Relaxed point defects in Zn3Al2S6 (C2)

Each is one defect in a periodic cell, named by the atoms that it adds and removes. Nearby atoms may have rearranged, and its site needn't be the most stable one. Unless it was free, the lattice is the bulk crystal's, which may come from another functional.

Al in place of one S atom (Al11S29Zn15, charge +2, atomic moments summing to 0.4 μB), relaxed in r2SCAN:
55
Lattice="-6.0046 7.9414 0.0623 3.5334 7.9414 7.0116 8.4757 2.6471 -7.1361" pbc="T T T"
Al 6.061 5.262 -5.932
S 7.821 3.994 -5.444
Zn 3.526 7.961 -4.828
S 5.38 6.625 -4.191
S -0.524 9.248 -4.057
Zn 1.25 5.381 -3.58
Zn 7.183 8.016 -3.608
Zn 1.244 10.762 -3.497
S 3.046 3.889 -3.011
S 9.007 6.668 -2.987
S 3.026 9.265 -2.915
Zn 4.88 5.26 -2.381
Zn 4.763 10.724 -2.344
Zn 4.883 15.875 -2.259
Zn -1.049 7.909 -2.189
S 0.705 6.538 -1.654
S 6.579 9.363 -1.666
S 6.654 14.561 -1.7
S 0.619 11.942 -1.61
Al 2.461 2.637 -1.176
Al 2.348 7.948 -1.171
Al 8.435 10.646 -1.169
Al 2.33 13.282 -1.186
S 10.172 9.335 -0.606
S 4.149 12.079 -0.582
S -1.789 3.993 -0.486
S 4.278 6.796 -0.489
S -1.795 9.293 -0.488
Al 5.764 8.686 0.446
S 1.86 4.07 0.492
S 1.695 9.32 0.487
S 7.766 11.966 0.511
S -4.216 6.671 0.575
S 1.714 14.717 0.573
Al 3.581 10.486 0.932
Al 3.645 5.266 1.179
Al -2.43 7.917 1.196
Al 3.622 15.91 1.178
S 5.323 14.551 1.572
S -0.691 6.623 1.729
S -0.634 11.901 1.683
Zn 7.109 10.38 2.129
Zn 1.099 2.706 2.234
Zn 1.077 7.96 2.266
Zn 1.179 13.136 2.275
S 3.04 11.793 2.798
S 2.965 6.631 2.898
S -3.069 9.293 2.929
Zn -1.255 10.718 3.565
Zn 4.747 7.737 3.875
S 0.548 9.25 4.155
S 0.662 14.459 4.173
Zn 2.393 10.603 4.73
S 4.207 9.323 5.332
Al -0.053 13.162 5.966

Al in place of one S atom (Al11S29Zn15, charge +4, atomic moments summing to 0.3 μB), loosely relaxed in r2SCAN:
55
Lattice="-6.0046 7.9414 0.0623 3.5334 7.9414 7.0116 8.4757 2.6471 -7.1361" pbc="T T T"
Al 6.022 5.318 -5.957
S 7.861 3.951 -5.371
Zn 3.596 7.811 -4.663
S 5.496 6.577 -4.151
S -0.547 9.227 -4.092
Zn 7.286 8.049 -3.607
Zn 1.267 5.418 -3.464
Zn 1.222 10.559 -3.341
S 9.108 6.556 -2.985
S 3.074 3.956 -2.915
S 3.087 9.21 -2.884
Zn 4.926 5.269 -2.247
Zn -1.06 7.895 -2.194
Zn 4.833 10.301 -1.88
S 6.774 9.223 -1.695
S 0.673 6.568 -1.578
S 0.698 11.903 -1.612
S 6.689 14.526 -1.626
Al 8.374 10.67 -1.233
Al 2.511 2.68 -1.139
Al 2.405 7.872 -1.094
Al 2.453 13.175 -1.127
S 10.25 9.309 -0.644
S 4.247 6.682 -0.54
S -1.778 9.334 -0.496
S 4.273 11.976 -0.487
S -1.757 4.072 -0.437
Al 0.017 0.038 0.021
S 1.844 4.021 0.543
S 1.824 9.34 0.529
S 7.833 11.956 0.509
S 1.852 14.643 0.503
S -4.208 6.685 0.656
Al 3.66 5.293 1.125
Al 3.611 10.565 1.191
Al 3.638 15.782 1.241
Al -2.397 8.126 1.288
S 5.366 9.259 1.628
S -0.613 11.893 1.633
S 5.398 14.508 1.625
S -0.744 6.71 1.71
Zn 1.109 7.957 2.209
Zn 1.158 13.249 2.227
Zn 1.176 2.731 2.257
Zn 7.129 10.554 2.251
S 2.948 6.6 2.877
S 2.984 11.927 2.927
Zn 4.807 7.937 3.374
Zn -0.909 10.99 3.64
S 0.595 9.267 4.138
S 0.591 14.54 4.163
Zn -3.502 13.145 4.716
Zn 2.343 10.689 4.76
S 4.188 9.286 5.324
Al -0.026 13.2 5.883

Al in place of one S atom (Al11S29Zn15, charge -2, atomic moments summing to 0.4 μB), loosely relaxed in r2SCAN:
55
Lattice="-6.0046 7.9414 0.0623 3.5334 7.9414 7.0116 8.4757 2.6471 -7.1361" pbc="T T T"
Al 6.126 5.296 -5.968
S 7.856 3.993 -5.436
Zn 3.603 7.993 -4.757
S 5.444 6.609 -4.196
S -0.449 9.279 -4.069
S 5.468 11.842 -4.139
Zn 7.307 8.034 -3.707
Zn 1.32 10.728 -3.473
S 3.03 3.886 -3.048
S 9.053 6.581 -3.013
S 3.104 9.256 -2.812
Zn 4.828 5.228 -2.381
Zn -1.133 7.901 -2.257
Zn 4.886 15.855 -2.298
S 6.865 9.304 -1.873
S 0.646 6.564 -1.693
S 6.688 14.574 -1.72
S 0.636 11.96 -1.647
Al 2.384 2.605 -1.255
Zn 4.74 10.001 -1.222
Al 8.519 10.624 -1.244
Al 2.318 7.918 -1.136
Al 2.374 13.265 -1.144
S 4.112 6.585 -0.586
S 10.268 9.325 -0.61
S -1.792 4.07 -0.498
S -1.833 9.331 -0.537
S 4.11 12.107 -0.435
S 7.913 11.997 0.43
S 1.806 3.963 0.484
S 1.62 9.322 0.479
S -4.199 6.686 0.602
S 1.782 14.688 0.567
Al 5.598 8.828 0.87
Al 3.589 10.392 1.14
Al 3.554 5.228 1.154
Al -2.424 7.983 1.2
Al 3.631 15.911 1.16
S -0.688 6.626 1.574
S 5.381 14.607 1.621
S -0.67 11.933 1.69
Zn 7.096 10.356 1.988
Zn 1.076 7.914 2.226
Zn -4.77 10.513 2.336
Zn 1.075 13.282 2.352
S 2.857 6.542 2.872
S 2.916 11.935 2.868
Zn 4.492 8.525 3.027
Zn 4.758 13.312 3.427
Zn -1.272 10.667 3.535
S 0.624 9.283 4.108
S 0.517 14.608 4.162
Zn 2.439 10.669 4.752
S 4.173 9.267 5.253
Al -0.059 13.264 5.887

Al in place of one Zn atom (Al11S30Zn14, charge +1), loosely relaxed in r2SCAN:
55
Lattice="-6.0046 7.9414 0.0623 3.5334 7.9414 7.0116 8.4757 2.6471 -7.1361" pbc="T T T"
Al 6.036 5.264 -5.961
S 7.796 3.929 -5.403
Zn 3.598 7.916 -4.879
S 5.43 6.601 -4.196
S -0.522 9.278 -4.127
Zn 7.257 8.068 -3.601
Zn 1.224 5.394 -3.54
Al 1.232 10.671 -3.535
S 9.053 6.594 -2.994
S 2.998 9.281 -2.971
S 3.029 3.938 -2.927
Zn 4.847 5.285 -2.34
Zn 4.919 10.611 -2.325
Zn 4.916 15.873 -2.325
Zn -1.11 7.914 -2.218
S 0.664 6.602 -1.665
S 6.643 9.247 -1.726
S 0.67 11.878 -1.728
S 6.673 14.549 -1.726
Al 8.39 10.554 -1.252
Al 2.387 2.603 -1.158
Al 2.385 7.907 -1.155
Al 2.433 13.214 -1.167
S 10.194 9.315 -0.651
S 4.194 6.665 -0.597
S 4.198 11.944 -0.572
S -1.804 3.995 -0.493
S -1.804 9.313 -0.51
S 1.797 4.009 0.525
S 1.812 9.306 0.52
S 7.801 11.942 0.453
S 1.806 14.602 0.512
S -4.186 6.668 0.557
Al 3.604 5.263 1.105
Al 3.614 10.543 1.125
Al 3.621 15.842 1.074
Al -2.389 7.908 1.174
S 5.357 9.24 1.616
S -0.65 11.91 1.638
S 5.347 14.546 1.603
S -0.651 6.604 1.656
Zn 7.086 10.599 2.197
Zn 1.143 2.642 2.278
Zn 1.116 7.92 2.265
Zn 1.115 13.218 2.261
S 2.968 6.591 2.868
S -3.031 9.249 2.933
S 2.957 11.877 2.88
Zn 4.764 8.048 3.499
Zn -1.217 10.722 3.525
S 0.562 9.24 4.13
S 0.588 14.545 4.133
Zn 2.413 10.563 4.762
S 4.177 9.246 5.374
Al -0.057 13.199 5.891
